Relaxed structures: I41/amd TiO2(112) on Fm-3m Na2O(110)

3 cells of TiO2(112) on 4 of Na2O(110), with [11-1] along [001]; the film is strained by +0.0% and −3.8% in the plane and +2.6% along its normal. The learned potential PET-MAD placed the film on the substrate, for up to three pairs of terminations. DFT then relaxed up to 6 Å on each side of the interface, with the rest of the substrate held and the rest of the film rigid, and the same atoms of each slab alone.

The interface (80 Na, 136 O and 48 Ti atoms), relaxed in r2SCAN+rVV10:
264
Lattice="0 5.461 0 -15.446 0 0 0 0 51.2" pbc="T T F"
Na -15.443 1.464 6.768
Na -11.582 1.464 6.768
Na -7.72 1.464 6.768
Na -3.859 1.464 6.768
Na -15.444 3.99 6.771
Na -11.583 3.99 6.771
Na -7.721 3.99 6.771
Na -3.86 3.99 6.771
O -13.514 2.729 6.923
O -9.652 2.729 6.923
O -5.79 2.729 6.923
O -1.929 2.729 6.923
Na -13.514 1.36 8.745
Na -9.653 1.36 8.745
Na -5.791 1.36 8.745
Na -1.93 1.36 8.745
Na -13.515 4.098 8.743
Na -9.654 4.098 8.743
Na -5.792 4.098 8.743
Na -1.931 4.098 8.743
O -11.585 5.46 8.659
O -7.723 5.46 8.659
O -3.861 5.46 8.659
O 0 5.46 8.659
Na -11.584 1.367 10.654
Na -7.723 1.367 10.654
Na -3.861 1.367 10.654
Na 0 1.367 10.654
O -13.514 2.73 10.672
O -9.652 2.73 10.672
O -5.791 2.73 10.672
O -1.929 2.73 10.672
Na -11.585 4.093 10.655
Na -7.723 4.093 10.655
Na -3.862 4.093 10.655
Na 0 4.093 10.655
O -11.585 0 12.574
O -7.723 0 12.574
O -3.862 0 12.574
O 0 0 12.574
Na -13.515 1.365 12.574
Na -9.654 1.365 12.574
Na -5.792 1.365 12.574
Na -1.931 1.365 12.574
Na -13.515 4.096 12.574
Na -9.654 4.096 12.574
Na -5.792 4.096 12.574
Na -1.931 4.096 12.574
Na -11.585 1.365 14.505
Na -7.723 1.365 14.505
Na -3.862 1.365 14.505
Na 0 1.365 14.505
O -13.515 2.731 14.505
O -9.654 2.731 14.505
O -5.792 2.731 14.505
O -1.931 2.731 14.505
Na -11.585 4.096 14.505
Na -7.723 4.096 14.505
Na -3.862 4.096 14.505
Na 0 4.096 14.505
O -11.585 0 16.436
O -7.723 0 16.436
O -3.862 0 16.436
O 0 0 16.436
Na -13.515 1.365 16.436
Na -9.654 1.365 16.436
Na -5.792 1.365 16.436
Na -1.931 1.365 16.436
Na -13.515 4.096 16.436
Na -9.654 4.096 16.436
Na -5.792 4.096 16.436
Na -1.931 4.096 16.436
Na -11.585 1.365 18.366
Na -7.723 1.365 18.366
Na -3.862 1.365 18.366
Na 0 1.365 18.366
O -13.515 2.731 18.366
O -9.654 2.731 18.366
O -5.792 2.731 18.366
O -1.931 2.731 18.366
Na -11.585 4.096 18.366
Na -7.723 4.096 18.366
Na -3.862 4.096 18.366
Na 0 4.096 18.366
Na -13.472 4.037 20.244
O -15.396 5.391 20.191
O -7.743 0.037 20.285
Na -1.85 1.208 20.284
Na -13.384 1.266 20.288
Na -5.81 1.343 20.255
Na -9.473 4.059 20.321
Na -5.931 4.053 20.397
O -11.521 5.269 20.354
Na -9.833 1.28 20.53
Na -2.114 3.987 20.474
O -3.966 5.455 20.503
Na -15.395 3.859 21.888
Na -11.444 3.662 22.023
Na -7.635 1.282 22.119
Na -3.86 1.817 22.074
O -13.431 2.632 22.093
Na -15.24 1.151 22.165
O -1.758 2.414 22.184
O -5.919 2.675 22.279
O -9.682 2.359 22.698
Na -4.736 4.535 22.779
Na -12.191 1.079 23.138
Na -7.799 3.546 23.361
O -15.399 5.058 23.729
Na -1.908 0.685 23.908
Na -13.634 3.723 24.023
Na -9.416 0.563 24.116
Na -1.224 3.304 24.133
Na -5.724 2.367 24.555
O -6.021 4.865 24.826
Na -10.488 3.029 24.905
O -11.21 5.133 24.891
O -3.72 1.945 25.204
O -7.719 1.425 25.299
Na -14.649 0.698 25.389
O -12.633 1.79 25.44
O -8.509 4.03 25.625
O -2.443 4.325 25.647
O -1.209 1.556 25.939
O -13.475 4.411 26.136
Ti -7.189 5.162 26.133
Na -4.303 5.387 26.064
Ti -2.749 2.562 26.532
Ti -11.935 5.374 26.497
Ti -7.962 2.505 26.829
Ti -13.066 2.746 26.917
Ti -1.538 5.387 26.906
O -6.63 3.575 27.326
O -11.561 3.585 27.434
O -7.839 0.828 27.733
O -2.815 0.849 27.725
O -15.407 0.002 27.918
O -10.446 0.15 27.941
O -12.877 1.02 27.875
O -1.677 3.686 27.907
O -5.35 0.143 28.004
O -14.598 2.745 27.99
O -4.185 2.868 27.972
O -9.262 2.837 28.076
Ti -9.247 1.106 29.021
Ti -5.396 3.994 28.96
Ti -14.333 1.104 29.062
Ti -4.186 1.217 29.07
Ti -0.296 3.821 29.083
Ti -10.557 3.918 29.066
O -10.548 2.174 30.015
O -5.422 2.186 30.026
O -4.152 4.874 30.036
O -0.233 2.116 30.055
O -14.434 4.887 30.076
O -9.327 4.889 30.054
O -11.904 4.166 30.356
O -6.77 4.168 30.353
O -7.98 1.434 30.474
O -2.837 1.448 30.456
O -13.128 1.461 30.505
O -1.516 4.193 30.513
Ti -11.813 2.457 31.433
Ti -6.664 2.457 31.433
Ti -1.515 2.457 31.433
Ti -13.143 5.189 31.436
Ti -7.994 5.189 31.436
Ti -2.845 5.189 31.436
O -11.858 0.742 32.435
O -6.71 0.742 32.435
O -1.561 0.742 32.435
O -13.097 3.471 32.433
O -7.948 3.471 32.433
O -2.8 3.471 32.433
O -14.435 0.025 32.825
O -9.286 0.025 32.825
O -4.137 0.025 32.825
O -10.522 2.758 32.827
O -5.373 2.758 32.827
O -0.224 2.758 32.827
Ti -10.568 1.041 33.828
Ti -5.42 1.041 33.828
Ti -0.271 1.041 33.828
Ti -14.387 3.77 33.826
Ti -9.238 3.77 33.826
Ti -4.09 3.77 33.826
O -14.432 2.055 34.828
O -9.284 2.055 34.828
O -4.135 2.055 34.828
O -10.523 4.784 34.826
O -5.374 4.784 34.826
O -0.225 4.784 34.826
O -11.861 1.338 35.218
O -6.712 1.338 35.218
O -1.563 1.338 35.218
O -13.096 4.07 35.219
O -7.947 4.07 35.219
O -2.799 4.07 35.219
Ti -13.143 2.353 36.221
Ti -7.994 2.353 36.221
Ti -2.845 2.353 36.221
Ti -11.813 5.082 36.218
Ti -6.664 5.082 36.218
Ti -1.515 5.082 36.218
O -13.097 0.636 37.219
O -7.948 0.636 37.219
O -2.8 0.636 37.219
O -11.858 3.367 37.221
O -6.71 3.367 37.221
O -1.561 3.367 37.221
O -14.435 2.651 37.61
O -9.286 2.651 37.61
O -4.137 2.651 37.61
O -10.522 5.383 37.612
O -5.373 5.383 37.612
O -0.224 5.383 37.612
Ti -14.387 0.934 38.611
Ti -9.238 0.934 38.611
Ti -4.09 0.934 38.611
Ti -10.568 3.666 38.614
Ti -5.42 3.666 38.614
Ti -0.271 3.666 38.614
O -10.542 1.966 39.605
O -5.394 1.966 39.605
O -0.245 1.966 39.605
O -14.412 4.696 39.607
O -9.263 4.696 39.607
O -4.114 4.696 39.607
O -13.111 1.278 39.989
O -7.963 1.278 39.989
O -2.814 1.278 39.989
O -11.843 4.009 39.988
O -6.694 4.009 39.988
O -1.545 4.009 39.988
Ti -11.889 2.284 40.984
Ti -6.74 2.284 40.984
Ti -1.591 2.284 40.984
Ti -13.067 5.016 40.983
Ti -7.919 5.016 40.983
Ti -2.77 5.016 40.983
O -11.826 0.618 42.013
O -6.677 0.618 42.013
O -1.528 0.618 42.013
O -13.127 3.348 42.012
O -7.978 3.348 42.012
O -2.829 3.348 42.012
O -10.605 2.711 42.324
O -5.456 2.711 42.324
O -0.308 2.711 42.324
O -14.344 5.442 42.328
O -9.196 5.442 42.328
O -4.047 5.442 42.328
Ti -10.363 0.839 43.338
Ti -5.214 0.839 43.338
Ti -0.065 0.839 43.338
Ti -14.593 3.569 43.339
Ti -9.445 3.569 43.339
Ti -4.296 3.569 43.339
O -14.448 2.055 44.323
O -9.299 2.055 44.323
O -4.151 2.055 44.323
O -10.51 4.784 44.319
O -5.362 4.784 44.319
O -0.213 4.784 44.319

The strained slab of I41/amd TiO2(112) alone (96 O and 48 Ti atoms), relaxed in r2SCAN+rVV10:
144
Lattice="0 5.461 0 -15.446 0 0 0 0 32" pbc="T T F"
O -11.831 1.073 6.702
O -6.681 1.073 6.702
O -1.533 1.073 6.702
O -13.028 3.805 6.703
O -7.879 3.804 6.703
O -2.732 3.804 6.703
Ti -12.895 2.286 7.674
Ti -7.746 2.286 7.675
Ti -2.598 2.285 7.675
Ti -11.961 5.016 7.674
Ti -6.812 5.016 7.674
Ti -1.664 5.016 7.674
O -13.117 0.404 8.704
O -7.968 0.403 8.704
O -2.82 0.404 8.704
O -11.738 3.134 8.702
O -6.589 3.134 8.703
O -1.44 3.134 8.702
O -14.362 2.499 8.996
O -9.213 2.499 8.995
O -4.064 2.499 8.996
O -10.494 5.23 8.995
O -5.345 5.23 8.995
O -0.197 5.23 8.995
Ti -14.4 0.847 10.034
Ti -9.252 0.847 10.034
Ti -4.103 0.847 10.034
Ti -10.457 3.578 10.036
Ti -5.308 3.578 10.036
Ti -0.159 3.578 10.036
O -10.482 1.847 11.033
O -5.333 1.847 11.033
O -0.185 1.847 11.033
O -14.374 4.578 11.033
O -9.225 4.578 11.033
O -4.077 4.578 11.033
O -13.065 1.155 11.411
O -7.916 1.155 11.411
O -2.767 1.155 11.411
O -11.791 3.886 11.411
O -6.643 3.886 11.411
O -1.494 3.886 11.41
Ti -11.764 2.179 12.409
Ti -6.615 2.179 12.409
Ti -1.467 2.179 12.409
Ti -13.094 4.912 12.411
Ti -7.945 4.912 12.411
Ti -2.796 4.912 12.411
O -11.809 0.464 13.411
O -6.661 0.464 13.411
O -1.512 0.464 13.411
O -13.048 3.194 13.409
O -7.9 3.194 13.409
O -2.751 3.194 13.409
O -10.473 2.48 13.802
O -5.324 2.48 13.802
O -0.175 2.48 13.802
O -14.386 5.209 13.8
O -9.237 5.209 13.8
O -4.089 5.209 13.8
Ti -10.519 0.763 14.804
Ti -5.371 0.763 14.804
Ti -0.222 0.763 14.804
Ti -14.338 3.492 14.801
Ti -9.19 3.492 14.801
Ti -4.041 3.492 14.801
O -14.384 1.777 15.804
O -9.235 1.777 15.804
O -4.086 1.777 15.804
O -10.474 4.507 15.801
O -5.325 4.507 15.801
O -0.177 4.507 15.801
O -11.812 1.06 16.193
O -6.663 1.06 16.193
O -1.514 1.06 16.193
O -13.047 3.792 16.195
O -7.899 3.792 16.195
O -2.75 3.792 16.195
Ti -13.094 2.076 17.197
Ti -7.945 2.076 17.197
Ti -2.796 2.076 17.197
Ti -11.764 4.805 17.194
Ti -6.615 4.805 17.194
Ti -1.467 4.805 17.194
O -13.048 0.358 18.194
O -7.9 0.358 18.194
O -2.751 0.358 18.194
O -11.809 3.09 18.196
O -6.661 3.09 18.196
O -1.512 3.09 18.196
O -14.386 2.373 18.586
O -9.237 2.373 18.586
O -4.089 2.373 18.586
O -10.473 5.105 18.588
O -5.324 5.105 18.588
O -0.175 5.105 18.588
Ti -14.338 0.656 19.587
Ti -9.19 0.656 19.587
Ti -4.041 0.656 19.587
Ti -10.519 3.389 19.589
Ti -5.371 3.389 19.589
Ti -0.222 3.389 19.589
O -10.494 1.688 20.581
O -5.345 1.688 20.581
O -0.196 1.688 20.581
O -14.363 4.419 20.583
O -9.214 4.419 20.583
O -4.066 4.419 20.583
O -13.063 1 20.964
O -7.914 1 20.964
O -2.765 1 20.964
O -11.794 3.731 20.964
O -6.645 3.731 20.964
O -1.496 3.731 20.964
Ti -11.84 2.007 21.959
Ti -6.691 2.007 21.959
Ti -1.542 2.007 21.959
Ti -13.018 4.738 21.959
Ti -7.87 4.738 21.959
Ti -2.721 4.738 21.959
O -11.777 0.341 22.989
O -6.628 0.341 22.989
O -1.48 0.341 22.989
O -13.078 3.071 22.987
O -7.929 3.071 22.987
O -2.781 3.071 22.987
O -10.556 2.433 23.3
O -5.407 2.433 23.3
O -0.259 2.433 23.3
O -14.296 5.165 23.304
O -9.147 5.165 23.304
O -3.998 5.165 23.304
Ti -10.314 0.562 24.314
Ti -5.165 0.562 24.314
Ti -0.016 0.562 24.314
Ti -14.545 3.291 24.314
Ti -9.396 3.291 24.314
Ti -4.247 3.291 24.314
O -14.399 1.777 25.298
O -9.25 1.777 25.298
O -4.102 1.777 25.298
O -10.462 4.507 25.294
O -5.313 4.507 25.294
O -0.164 4.507 25.294
